Relaxed structures from a DFT study of interstitial H in amorphous In-Ga oxide (In:Ga = 1:1)

They can include metastable forms and reference structures, such as a clean host or a free molecule. Learned potentials proposed many of the starting structures, and made any amorphous part.

A periodic cell (Ga36HIn36O108, charge +1), relaxed in HSE06:
181
Lattice="13.2056 0 0 0 13.2056 0 0 0 13.2056" pbc="T T T"
O 12.229 3.342 0.003
Ga 1.85 6.434 0.182
In 10.53 4.641 0.495
In 1.006 3.275 0.636
O 6.388 8.466 0.568
Ga 12.554 8.745 0.61
O 4.422 3.233 0.818
O 7.143 3.312 0.76
Ga 5.835 4.55 0.837
O 9.152 6.419 0.856
O 2.992 7.597 1.012
Ga 2.461 9.346 1.038
In 6.561 12.767 0.979
O 9.644 2.546 1.129
O 4.551 0.12 1.511
O 1.611 5.124 1.462
O 11.835 11.108 1.476
O 1.712 11.891 1.452
In 11.323 1.489 1.667
O 0.705 9.406 1.672
Ga 7.504 9.48 1.666
O 7.774 11.295 1.735
O 9.316 9.248 1.844
O 2.145 1.876 1.865
Ga 3.99 1.856 2.014
O 5.418 5.859 2.024
Ga 9.991 7.521 2.084
In 4.894 7.939 2.05
O 11.769 8.025 2.105
O 3.838 9.916 2.097
O 12.893 2.713 2.436
In 9.81 11.249 2.407
O 10.763 5.141 2.477
Ga 0.211 11.522 2.469
In 8.094 2.558 2.55
O 10.18 0.095 2.72
O 6.996 0.838 2.686
In 3.659 11.847 2.688
O 12.916 0.065 3.002
O 6.558 8.869 3.104
Ga 0.891 1.471 3.159
O 7.196 4.303 3.326
In 2.339 5.793 3.406
Ga 13.001 8.658 3.418
In 12.104 4.237 3.732
O 3.842 7.247 3.721
O 4.501 1.851 3.808
Ga 5.665 5.281 3.772
O 9.34 7.177 3.773
In 9 5.139 3.944
O 0.871 7.291 3.882
O 9.561 3.084 4.013
O 0.259 10.473 4.024
O 3.96 4.544 4.077
Ga 5.937 0.688 4.188
O 2.318 12.308 4.209
O 5.118 12.203 4.298
O 10.436 11.136 4.521
In 11.249 13.198 4.51
O 0.841 4.678 4.584
Ga 7.122 8.323 4.736
O 1.589 1.791 4.796
O 6.504 6.584 4.835
O 11.795 8.704 4.922
O 11.999 2.491 5.04
O 11.515 5.681 5.207
Ga 4.18 3.165 5.326
Ga 10.206 7.769 5.315
O 7.67 11.745 5.279
Ga 2.655 0.459 5.459
O 8.674 8.966 5.502
Ga 1.634 11.016 5.483
Ga 5.933 11.092 5.546
Ga 10.201 2.456 5.598
In 3.996 8.025 5.578
O 6.767 1.224 5.747
In 0.185 6.529 5.707
O 5.78 9.255 5.697
Ga 12.052 10.485 5.673
O 9.709 0.688 5.763
O 5.835 3.814 5.898
Ga 9.139 10.7 5.888
O 12.536 12.395 5.858
O 8.814 5.342 5.959
O 2.875 9.73 5.97
In 0.638 3.201 6.091
O 2.271 6.837 6.328
O 3.836 1.513 6.361
Ga 8.078 0.111 6.46
In 6.883 5.646 6.715
O 0.399 10.313 6.745
O 2.986 3.863 6.786
O 2.19 12.43 6.782
O 4.824 6.591 7.043
In 10.575 5.188 7.099
O 10.453 7.347 7.053
O 10.715 10.359 7.093
Ga 6.653 2.678 7.172
O 10.214 3.111 7.261
O 5.602 11.631 7.297
Ga 3.239 5.64 7.371
O 12.956 4.706 7.516
O 0.037 7.667 7.49
O 8.624 11.736 7.55
O 0.419 1.851 7.615
In 1.721 8.935 7.638
In 13.088 13.079 7.731
O 7.867 1.294 8.057
Ga 3.429 2.353 8.089
O 7.314 4.191 8.145
O 7.357 7.24 8.061
In 3.845 12.243 8.081
O 5.245 2.569 8.429
In 11.418 8.594 8.388
O 11.042 0.038 8.464
Ga 10.26 11.595 8.604
In 5.467 7.936 8.691
O 3.513 8.677 8.676
In 9.819 1.777 8.838
In 7.048 11.256 8.906
O 10.064 5.716 9.03
O 2.525 5.786 9.046
In 0.464 6.187 8.966
O 3.374 0.715 9.115
In 13.075 3.206 9.162
Ga 8.752 7.03 9.209
O 2.216 2.966 9.386
O 0.839 12.372 9.431
O 9.64 8.583 9.534
O 1.113 9.517 9.728
O 11.487 10.524 9.674
O 11.022 3.278 9.846
O 6.19 9.622 9.756
In 6.086 1.448 9.909
O 5.377 6.298 9.923
O 12.39 7.473 9.915
O 5.907 12.643 9.908
In 6.569 4.659 10.039
O 3.388 11.28 9.969
H 2.472 11.639 9.954
O 8.872 11.507 10.11
Ga 0.015 10.918 10.186
In 1.78 1.099 10.489
O 13.042 1.601 10.499
Ga 2.406 4.49 10.542
O 0.496 4.749 10.472
Ga 10.108 4.853 10.63
In 2.947 9.206 10.633
O 7.263 2.869 10.737
O 8.239 5.968 10.762
O 9.696 1.095 10.925
O 4.346 4.159 11.011
In 9.86 9.718 11.245
Ga 4.522 6.302 11.545
In 4.483 12.53 11.498
Ga 9.021 12.715 11.542
Ga 12.131 7.187 11.644
O 4.468 8.225 11.611
O 4.927 1.344 11.704
In 11.457 2.14 11.675
O 11.031 5.817 11.948
O 2.716 5.952 11.856
In 6.122 9.518 11.888
O 9.677 3.709 12.022
O 8.12 8.878 11.966
O 13.171 11.354 12.048
O 2.508 13.03 11.967
O 2.162 2.875 12.119
Ga 4.019 2.826 12.237
O 11.431 8.805 12.372
In 8.224 2.36 12.498
O 2.457 10.102 12.549
O 10.062 11.485 12.457
O 6.009 5.715 12.579
In 7.79 6.926 12.623
O 7.779 0.309 12.659
O 5.649 11.375 12.714
Ga 1.624 11.728 12.83
O 0.301 7.34 12.911
Ga 11.72 11.96 13.027
O 11.819 0.554 13.116

A periodic cell (Ga36HIn36O108, charge -1), relaxed in r2SCAN:
181
Lattice="13.2056 0 0 0 13.2056 0 0 0 13.2056" pbc="T T T"
O 12.214 3.201 0.026
Ga 1.803 6.458 0.156
In 10.499 4.555 0.49
Ga 12.495 8.847 0.488
In 1.01 3.265 0.623
O 6.372 8.464 0.594
O 4.403 3.263 0.833
O 7.124 3.279 0.756
Ga 5.842 4.553 0.852
O 9.113 6.347 0.875
O 2.934 7.61 1.031
In 6.563 12.769 1.021
Ga 2.389 9.371 1.067
O 9.658 2.578 1.165
O 1.573 5.137 1.444
O 1.694 11.931 1.433
O 4.551 0.142 1.535
In 11.354 1.475 1.643
O 11.789 11.236 1.557
Ga 7.473 9.493 1.696
O 9.288 9.27 1.799
O 0.688 9.428 1.783
O 7.739 11.308 1.849
O 2.151 1.867 1.861
Ga 3.99 1.878 2.019
O 5.404 5.875 2.025
Ga 10.009 7.557 1.983
In 4.859 7.963 2.04
O 11.768 8.083 2.033
O 3.807 9.927 2.102
In 9.793 11.3 2.392
O 12.932 2.728 2.458
O 10.802 5.145 2.455
Ga 0.208 11.523 2.472
In 8.114 2.544 2.566
O 6.979 0.843 2.728
In 3.626 11.864 2.679
O 10.104 0.183 2.753
O 12.908 0.098 2.991
O 6.492 8.933 3.139
Ga 0.914 1.469 3.184
O 7.199 4.325 3.304
In 2.319 5.829 3.367
Ga 12.989 8.666 3.365
In 12.113 4.218 3.734
O 9.37 7.226 3.708
O 3.822 7.28 3.728
O 4.479 1.877 3.822
Ga 5.664 5.295 3.776
In 9.031 5.185 3.875
O 0.856 7.307 3.894
O 9.57 3.12 4.033
O 3.94 4.569 4.051
O 0.222 10.513 4.066
Ga 5.909 0.708 4.216
O 2.264 12.354 4.172
O 5.015 12.266 4.408
In 11.232 0.034 4.492
O 10.383 11.164 4.532
O 0.856 4.698 4.588
O 1.647 1.805 4.809
O 6.476 6.638 4.821
Ga 7.072 8.391 4.761
O 11.784 8.702 4.899
O 12.006 2.462 5.066
O 11.511 5.666 5.193
Ga 4.149 3.207 5.318
Ga 10.177 7.78 5.297
O 7.572 11.768 5.337
Ga 2.752 0.454 5.438
O 8.647 8.986 5.508
Ga 1.574 11.051 5.465
Ga 10.199 2.468 5.609
In 3.978 8.054 5.593
O 6.778 1.294 5.731
In 0.163 6.547 5.716
Ga 12.017 10.486 5.651
Ga 5.82 11.159 5.695
O 9.689 0.701 5.793
O 5.752 9.296 5.791
O 12.528 12.402 5.811
O 5.818 3.874 5.86
O 8.829 5.438 5.904
O 2.85 9.782 5.946
Ga 9.096 10.733 5.908
In 0.702 3.234 6.102
O 3.872 1.561 6.366
O 2.262 6.879 6.363
Ga 8.048 0.131 6.473
In 6.898 5.689 6.687
O 2.181 12.452 6.739
O 2.954 3.89 6.774
O 0.359 10.329 6.764
O 4.824 6.592 7.045
O 10.479 7.37 7.04
Ga 6.662 2.732 7.133
In 10.573 5.205 7.089
O 10.688 10.367 7.088
O 10.158 3.132 7.268
Ga 3.232 5.656 7.39
O 5.458 11.7 7.437
O 12.958 4.721 7.531
O 0.029 7.66 7.525
O 0.427 1.868 7.6
In 1.711 8.938 7.625
O 8.613 11.77 7.566
In 13.057 13.11 7.661
O 7.809 1.306 8.046
Ga 3.473 2.317 8.095
O 7.371 4.221 8.098
O 7.382 7.247 8.055
In 3.522 12.002 8.297
O 5.262 2.709 8.427
In 11.457 8.618 8.406
O 11.044 0.031 8.452
O 3.536 8.743 8.632
Ga 10.274 11.569 8.634
In 5.482 7.962 8.674
In 9.77 1.749 8.83
In 7.018 11.272 8.926
O 10.098 5.702 9.041
In 0.464 6.186 9.024
O 2.536 5.76 9.075
O 3.611 0.686 9.178
In 13.079 3.178 9.174
Ga 8.767 7.011 9.22
O 1.019 12.428 9.233
O 2.24 2.897 9.373
O 9.658 8.573 9.509
O 11.606 10.543 9.637
O 1.156 9.579 9.686
In 6.045 1.416 9.825
O 11.015 3.207 9.83
O 6.293 9.564 9.755
O 5.375 6.316 9.92
In 6.512 4.619 9.995
O 12.404 7.491 9.983
Ga 0.137 11.046 10.099
O 8.948 11.398 10.103
O 3.776 11.195 10.167
O 6.376 12.681 10.26
In 1.827 0.99 10.441
O 13.083 1.56 10.502
O 0.511 4.704 10.495
O 7.293 2.841 10.641
Ga 2.417 4.426 10.577
Ga 10.059 4.754 10.608
In 2.989 9.332 10.637
O 8.248 5.916 10.752
O 9.652 1.01 10.875
O 4.381 4.128 10.984
In 9.853 9.619 11.282
Ga 4.511 6.32 11.542
In 4.602 12.54 11.53
Ga 9.013 12.625 11.538
O 4.438 8.227 11.638
In 11.433 2.028 11.652
Ga 12.036 7.073 11.683
O 5.076 1.374 11.778
O 0.09 11.868 11.81
O 11.124 5.562 11.907
O 2.724 5.914 11.874
O 8.052 8.835 11.925
In 6.089 9.532 11.89
O 9.638 3.598 12
O 2.201 2.927 12.103
O 2.646 13.158 12.054
Ga 4.059 2.806 12.241
In 8.145 2.294 12.453
O 10.987 8.357 12.516
O 10.099 11.391 12.457
O 5.994 5.703 12.577
In 7.784 6.905 12.619
O 2.366 10.121 12.577
H 12.693 10.074 12.745
O 7.916 0.248 12.798
Ga 1.685 11.826 12.791
O 0.254 7.344 12.89
O 5.655 11.341 12.851
Ga 11.801 11.852 12.977
O 11.666 0.47 13.097

A periodic cell (Ga36HIn36O108, charge -1), relaxed in HSE06:
181
Lattice="13.2056 0 0 0 13.2056 0 0 0 13.2056" pbc="T T T"
O 12.227 3.225 0.029
Ga 1.821 6.463 0.169
In 10.52 4.571 0.491
Ga 12.524 8.84 0.494
In 1.016 3.287 0.638
O 6.369 8.491 0.594
O 4.435 3.244 0.826
O 7.147 3.336 0.757
Ga 5.83 4.572 0.843
O 9.142 6.378 0.866
O 2.958 7.636 0.998
In 6.572 12.781 0.997
Ga 2.399 9.389 1.061
O 9.648 2.583 1.169
O 1.692 11.912 1.425
O 4.564 0.14 1.547
O 1.599 5.148 1.465
O 11.79 11.234 1.541
In 11.338 1.486 1.639
Ga 7.466 9.51 1.702
O 9.277 9.282 1.832
O 0.714 9.404 1.817
O 7.749 11.323 1.821
O 2.156 1.884 1.871
Ga 3.997 1.876 2.021
O 5.399 5.88 2.033
Ga 10.01 7.577 1.998
In 4.853 7.967 2.041
O 11.77 8.092 2.031
O 3.824 9.942 2.085
In 9.799 11.301 2.401
O 12.921 2.703 2.45
O 10.804 5.102 2.465
Ga 0.211 11.502 2.469
In 8.099 2.583 2.566
O 10.138 0.169 2.743
O 6.985 0.872 2.703
In 3.642 11.863 2.678
O 12.924 0.072 2.996
O 6.5 8.91 3.131
Ga 0.911 1.454 3.173
O 7.219 4.359 3.317
In 2.315 5.818 3.405
Ga 12.994 8.647 3.379
In 12.121 4.192 3.736
O 9.405 7.207 3.722
O 3.789 7.299 3.718
O 4.505 1.896 3.812
Ga 5.675 5.304 3.778
In 9.055 5.18 3.909
O 0.81 7.256 3.922
O 9.542 3.115 4.049
O 3.957 4.586 4.085
O 0.228 10.506 4.07
Ga 5.924 0.714 4.201
O 2.298 12.323 4.183
O 5.054 12.261 4.37
In 11.245 0.033 4.484
O 10.379 11.171 4.523
O 0.857 4.653 4.584
O 1.616 1.767 4.813
O 6.448 6.643 4.848
Ga 7.047 8.39 4.768
O 11.761 8.728 4.882
O 11.998 2.429 5.046
O 11.523 5.585 5.226
Ga 4.17 3.2 5.329
Ga 10.165 7.831 5.299
O 7.589 11.769 5.331
Ga 2.726 0.436 5.452
O 8.629 8.994 5.498
Ga 1.582 11.022 5.465
Ga 10.202 2.456 5.606
In 3.963 8.028 5.596
O 6.775 1.272 5.737
In 0.162 6.484 5.748
Ga 12.018 10.487 5.653
Ga 5.84 11.161 5.664
O 9.699 0.693 5.778
O 5.724 9.305 5.755
O 12.509 12.397 5.819
O 5.834 3.854 5.883
O 8.795 5.43 5.923
Ga 9.099 10.739 5.898
O 2.824 9.73 5.955
In 0.691 3.207 6.099
O 3.853 1.55 6.349
O 2.26 6.824 6.344
Ga 8.062 0.137 6.47
In 6.874 5.685 6.71
O 2.201 12.408 6.739
O 2.978 3.869 6.79
O 0.354 10.318 6.756
O 10.5 7.364 7.016
In 10.529 5.207 7.087
O 4.81 6.6 7.061
O 10.673 10.362 7.077
Ga 6.663 2.718 7.157
O 10.176 3.131 7.258
Ga 3.23 5.637 7.395
O 5.481 11.677 7.409
O 13.015 4.716 7.529
O 0.04 7.65 7.523
O 0.402 1.865 7.605
In 1.693 8.944 7.638
O 8.6 11.766 7.564
In 13.01 13.12 7.654
O 7.851 1.33 8.037
Ga 3.469 2.301 8.095
O 7.314 4.23 8.136
O 7.358 7.243 8.076
In 3.584 12.004 8.255
O 11.017 0.022 8.444
O 5.266 2.624 8.428
In 11.447 8.591 8.411
O 3.511 8.724 8.642
Ga 10.255 11.559 8.625
In 5.459 7.961 8.698
In 9.801 1.757 8.825
In 7.016 11.274 8.921
O 10.054 5.694 9.034
In 0.49 6.183 9.019
O 3.528 0.662 9.132
O 2.545 5.751 9.079
In 13.107 3.19 9.18
Ga 8.737 7.011 9.245
O 0.919 12.431 9.227
O 2.247 2.888 9.391
O 9.657 8.557 9.515
O 11.577 10.521 9.621
O 1.143 9.585 9.694
O 6.283 9.577 9.749
O 11.034 3.222 9.823
In 6.086 1.446 9.875
O 5.378 6.327 9.942
In 6.515 4.644 10.039
O 12.405 7.462 9.965
Ga 0.098 11.034 10.097
O 3.75 11.206 10.128
O 8.933 11.417 10.103
O 6.31 12.692 10.193
In 1.794 0.939 10.384
O 13.092 1.591 10.516
O 0.524 4.713 10.486
Ga 2.425 4.423 10.591
Ga 10.087 4.762 10.609
In 2.979 9.356 10.628
O 7.284 2.873 10.705
O 8.243 5.93 10.78
O 9.68 1.029 10.867
O 4.393 4.127 10.99
In 9.843 9.625 11.275
In 4.572 12.537 11.494
Ga 9.038 12.652 11.529
Ga 4.507 6.359 11.554
O 4.441 8.263 11.611
In 11.451 2.057 11.655
Ga 12.05 7.089 11.678
O 5.029 1.361 11.75
O 0.061 11.849 11.816
O 11.119 5.59 11.911
O 2.737 5.923 11.883
O 8.049 8.84 11.924
In 6.092 9.545 11.887
O 9.675 3.603 12.003
O 2.613 13.146 12.013
O 2.204 2.983 12.137
Ga 4.049 2.809 12.237
O 10.112 11.405 12.427
In 8.18 2.325 12.49
O 11.023 8.4 12.483
O 5.987 5.745 12.593
In 7.789 6.922 12.636
O 2.376 10.136 12.57
O 7.904 0.276 12.76
H 12.807 10.053 12.773
O 5.667 11.373 12.803
Ga 1.666 11.823 12.783
O 0.256 7.319 12.903
Ga 11.79 11.884 12.985
O 11.657 0.498 13.098

A periodic cell (Ga36HIn36O108, charge -1), relaxed in r2SCAN:
181
Lattice="13.2056 0 0 0 13.2056 0 0 0 13.2056" pbc="T T T"
O 12.179 3.307 0.002
Ga 1.816 6.423 0.17
In 10.499 4.648 0.497
In 0.971 3.259 0.648
O 6.333 8.435 0.558
Ga 12.52 8.823 0.637
O 7.08 3.284 0.788
Ga 5.774 4.536 0.814
O 4.344 3.244 0.851
O 9.09 6.38 0.857
O 2.965 7.567 1.03
Ga 2.401 9.315 1.044
In 6.671 12.834 1.106
O 9.643 2.653 1.171
O 11.855 11.053 1.381
O 1.707 11.855 1.403
O 1.564 5.121 1.475
O 4.576 0.15 1.579
In 11.307 1.522 1.625
Ga 7.46 9.506 1.623
O 9.286 9.227 1.697
O 0.679 9.391 1.762
O 2.12 1.838 1.863
Ga 3.959 1.858 2.046
O 5.4 5.854 2.013
Ga 9.956 7.522 2.046
O 3.817 9.918 2.041
O 7.766 11.29 1.957
In 4.869 7.942 2.056
O 11.722 8.058 2.112
In 9.823 11.212 2.342
O 12.895 2.712 2.441
Ga 0.21 11.491 2.426
O 10.786 5.211 2.474
O 10.155 0.093 2.64
In 8.094 2.605 2.581
In 3.64 11.849 2.66
O 7.024 0.876 2.788
O 12.889 0.043 2.943
O 6.54 8.873 3.081
Ga 0.873 1.434 3.167
O 7.207 4.345 3.363
In 2.333 5.835 3.389
Ga 12.955 8.648 3.441
In 12.106 4.247 3.726
O 4.472 1.89 3.837
Ga 5.661 5.313 3.777
O 9.309 7.247 3.751
O 3.829 7.292 3.751
In 9.027 5.195 3.937
O 0.857 7.31 3.912
O 9.594 3.141 4.039
O 0.201 10.492 4.029
O 3.95 4.576 4.069
Ga 5.895 0.714 4.226
O 2.263 12.338 4.154
O 5.017 12.265 4.383
In 11.206 13.183 4.438
O 10.387 11.127 4.483
O 0.851 4.698 4.573
Ga 7.085 8.383 4.73
O 1.616 1.792 4.778
O 6.473 6.637 4.834
O 11.754 8.695 4.94
O 12.034 2.486 5.027
O 11.502 5.7 5.199
Ga 4.171 3.214 5.335
O 7.599 11.781 5.293
Ga 2.73 0.466 5.41
Ga 10.147 7.757 5.353
O 8.632 8.979 5.538
Ga 1.565 11.05 5.45
Ga 10.248 2.452 5.601
In 4.001 8.06 5.639
O 9.691 0.698 5.711
O 6.763 1.278 5.738
In 0.187 6.524 5.742
O 5.754 9.322 5.703
Ga 12.002 10.485 5.658
Ga 5.853 11.169 5.653
O 12.508 12.398 5.787
O 5.831 3.865 5.895
O 8.846 5.539 5.944
O 2.842 9.79 5.937
Ga 9.086 10.729 5.887
In 0.699 3.225 6.079
O 3.848 1.559 6.359
O 2.275 6.853 6.37
Ga 8.065 0.132 6.455
In 6.88 5.687 6.713
O 0.353 10.331 6.748
O 2.125 12.482 6.719
O 2.963 3.893 6.788
O 4.838 6.599 7.05
Ga 6.688 2.69 7.145
In 10.589 5.208 7.107
O 10.47 7.389 7.1
O 10.668 10.388 7.062
O 10.244 3.127 7.257
Ga 3.264 5.662 7.426
O 5.493 11.756 7.38
O 12.963 4.731 7.501
O 0.04 7.673 7.518
O 8.596 11.768 7.545
O 0.399 1.856 7.565
In 1.725 8.954 7.637
In 13.038 13.093 7.655
O 7.865 1.304 8.001
O 7.505 4.16 8.033
Ga 3.463 2.367 8.082
O 7.36 7.214 8.118
In 3.551 12.077 8.19
O 11.017 0.066 8.412
O 5.274 2.725 8.424
In 11.48 8.651 8.411
O 3.561 8.712 8.589
Ga 10.251 11.608 8.601
In 9.761 1.789 8.839
In 5.457 7.866 8.864
In 6.979 11.3 8.912
O 10.119 5.736 9.05
In 0.473 6.178 9.007
O 3.611 0.737 9.146
In 13.069 3.149 9.14
O 2.515 5.721 9.092
Ga 8.799 7.06 9.209
O 0.931 12.43 9.283
O 2.184 2.876 9.366
O 9.714 8.579 9.581
O 11.586 10.564 9.578
O 5.294 5.973 9.714
O 1.212 9.581 9.676
O 6.375 9.551 9.739
O 11.021 3.269 9.846
In 5.836 1.415 9.908
In 6.728 4.585 9.924
O 12.455 7.514 9.961
O 3.796 11.253 10.002
Ga 0.117 10.981 10.092
O 8.944 11.451 10.085
O 6.444 12.72 10.304
In 1.824 0.952 10.451
O 13.063 1.536 10.485
O 0.441 4.683 10.479
Ga 2.331 4.37 10.595
Ga 10.143 4.86 10.638
In 3.103 9.37 10.611
O 7.205 2.775 10.687
O 8.248 5.974 10.747
O 9.664 1.066 10.882
O 4.241 4.038 11.05
O 4.578 7.966 11.254
In 9.796 9.741 11.28
Ga 4.481 6.075 11.392
Ga 8.855 12.716 11.493
In 11.448 2.087 11.637
In 4.633 12.353 11.608
Ga 12.124 7.23 11.679
O 4.9 1.26 11.812
O 2.657 5.858 11.87
In 6.055 9.53 11.883
O 13.135 11.48 11.924
O 9.635 3.724 12
O 11.038 5.834 11.962
O 8.076 8.865 11.996
H 4.348 10.265 12.027
O 2.578 12.948 11.982
O 2.088 2.801 12.126
Ga 3.945 2.723 12.296
O 11.417 8.853 12.378
In 8.169 2.391 12.475
O 5.978 5.63 12.518
O 2.107 9.906 12.534
O 9.97 11.512 12.483
In 7.708 6.912 12.621
Ga 1.599 11.672 12.766
O 7.981 0.384 12.872
O 6.019 11.477 12.898
Ga 11.669 11.967 12.943
O 0.249 7.341 12.987
O 11.816 0.553 13.099

A periodic cell (Ga36HIn36O108, charge -1), relaxed in HSE06:
181
Lattice="13.2056 0 0 0 13.2056 0 0 0 13.2056" pbc="T T T"
O 12.174 3.311 0.01
Ga 1.842 6.427 0.179
In 10.492 4.648 0.493
O 6.327 8.463 0.556
Ga 12.533 8.764 0.631
In 0.96 3.286 0.67
O 7.092 3.312 0.777
Ga 5.773 4.547 0.812
O 9.11 6.405 0.839
O 4.365 3.235 0.858
O 2.976 7.588 1.024
Ga 2.4 9.329 1.05
In 6.662 12.842 1.07
O 9.63 2.65 1.169
O 11.846 11.08 1.414
O 1.702 11.841 1.407
O 1.58 5.137 1.492
O 4.572 0.155 1.601
In 11.291 1.532 1.624
Ga 7.459 9.516 1.624
O 9.281 9.237 1.73
O 0.669 9.374 1.749
O 2.115 1.869 1.884
O 7.774 11.304 1.906
O 5.391 5.863 2.013
Ga 3.956 1.862 2.057
Ga 9.95 7.532 2.053
In 4.866 7.951 2.057
O 11.723 8.038 2.111
O 3.81 9.924 2.055
O 12.875 2.712 2.44
In 9.816 11.219 2.357
Ga 0.209 11.499 2.439
O 10.77 5.171 2.476
O 10.176 0.091 2.643
In 8.076 2.625 2.571
In 3.652 11.849 2.668
O 7.02 0.891 2.752
O 12.901 0.043 2.97
O 6.554 8.852 3.072
Ga 0.859 1.451 3.168
O 7.206 4.368 3.345
In 2.338 5.835 3.418
Ga 12.958 8.644 3.439
In 12.114 4.269 3.727
O 4.493 1.902 3.836
Ga 5.66 5.328 3.772
O 9.334 7.221 3.757
O 3.83 7.295 3.754
O 0.845 7.297 3.919
In 9.018 5.186 3.955
O 0.221 10.484 4.026
O 9.542 3.133 4.055
O 3.961 4.585 4.092
Ga 5.905 0.712 4.206
O 2.296 12.319 4.175
O 5.065 12.247 4.343
In 11.204 13.162 4.436
O 10.386 11.125 4.479
O 0.851 4.689 4.573
Ga 7.08 8.374 4.731
O 1.58 1.778 4.792
O 6.477 6.629 4.847
O 11.748 8.71 4.926
O 12.023 2.53 5.02
O 11.519 5.699 5.217
Ga 4.192 3.21 5.344
O 7.628 11.767 5.296
Ga 2.692 0.463 5.43
Ga 10.16 7.76 5.352
O 8.635 8.968 5.527
Ga 1.585 11.028 5.455
Ga 10.245 2.458 5.594
In 3.998 8.044 5.645
Ga 5.877 11.162 5.625
O 9.713 0.699 5.702
O 6.763 1.247 5.735
O 5.746 9.32 5.671
Ga 12.011 10.48 5.664
In 0.2 6.515 5.752
O 12.493 12.392 5.795
O 5.853 3.845 5.907
Ga 9.097 10.713 5.89
O 8.841 5.532 5.954
O 2.835 9.754 5.956
In 0.67 3.223 6.077
O 3.828 1.553 6.347
O 2.283 6.815 6.349
Ga 8.086 0.13 6.445
In 6.877 5.682 6.727
O 0.359 10.324 6.738
O 2.14 12.456 6.731
O 2.986 3.884 6.798
In 10.579 5.213 7.107
O 4.838 6.603 7.057
O 10.488 7.386 7.096
O 10.669 10.382 7.06
Ga 6.698 2.673 7.157
O 10.256 3.135 7.249
Ga 3.27 5.653 7.426
O 5.512 11.726 7.353
O 12.986 4.728 7.506
O 0.06 7.673 7.517
O 0.376 1.858 7.564
O 8.595 11.756 7.551
In 13.012 13.101 7.648
In 1.72 8.969 7.657
O 7.92 1.322 7.969
O 7.481 4.161 8.048
Ga 3.455 2.368 8.076
O 7.348 7.203 8.14
In 3.616 12.095 8.16
O 11.007 0.052 8.409
O 5.273 2.673 8.411
In 11.478 8.632 8.42
O 3.541 8.676 8.603
Ga 10.242 11.596 8.603
In 9.797 1.789 8.823
In 5.447 7.859 8.887
In 6.983 11.307 8.909
O 10.077 5.714 9.047
In 0.498 6.176 8.992
O 3.556 0.731 9.116
In 13.1 3.157 9.148
O 2.521 5.712 9.088
Ga 8.786 7.06 9.233
O 0.847 12.435 9.286
O 2.188 2.871 9.381
O 9.718 8.568 9.594
O 11.569 10.544 9.576
O 5.311 5.962 9.726
O 1.195 9.574 9.688
O 6.36 9.567 9.729
O 11.048 3.266 9.844
In 6.773 4.615 9.941
O 12.447 7.478 9.942
In 5.807 1.459 9.956
O 3.705 11.263 9.973
Ga 0.096 10.97 10.1
O 8.933 11.475 10.101
O 6.304 12.727 10.206
In 1.808 0.91 10.405
O 13.084 1.562 10.5
O 0.45 4.697 10.466
Ga 2.332 4.369 10.612
Ga 10.189 4.847 10.632
In 3.099 9.37 10.602
O 7.179 2.799 10.722
O 8.241 6.006 10.772
O 9.706 1.083 10.872
O 4.232 4.042 11.068
O 4.587 7.973 11.23
In 9.797 9.733 11.285
Ga 4.488 6.08 11.391
Ga 8.945 12.733 11.51
In 11.475 2.093 11.642
In 4.594 12.348 11.558
Ga 12.136 7.216 11.664
O 4.841 1.259 11.807
O 2.669 5.875 11.872
In 6.05 9.547 11.874
O 13.137 11.469 11.937
O 9.639 3.731 11.994
O 11.062 5.818 11.959
O 8.07 8.884 12.001
H 4.351 10.272 11.976
O 2.55 12.954 11.967
O 2.072 2.861 12.164
Ga 3.918 2.735 12.312
O 11.429 8.833 12.374
In 8.179 2.406 12.481
O 5.976 5.66 12.535
O 2.133 9.918 12.539
O 10.012 11.502 12.468
In 7.703 6.935 12.633
O 7.97 0.391 12.82
Ga 1.602 11.67 12.768
O 5.973 11.51 12.87
O 0.262 7.317 12.973
Ga 11.693 11.966 12.972
O 11.79 0.556 13.107
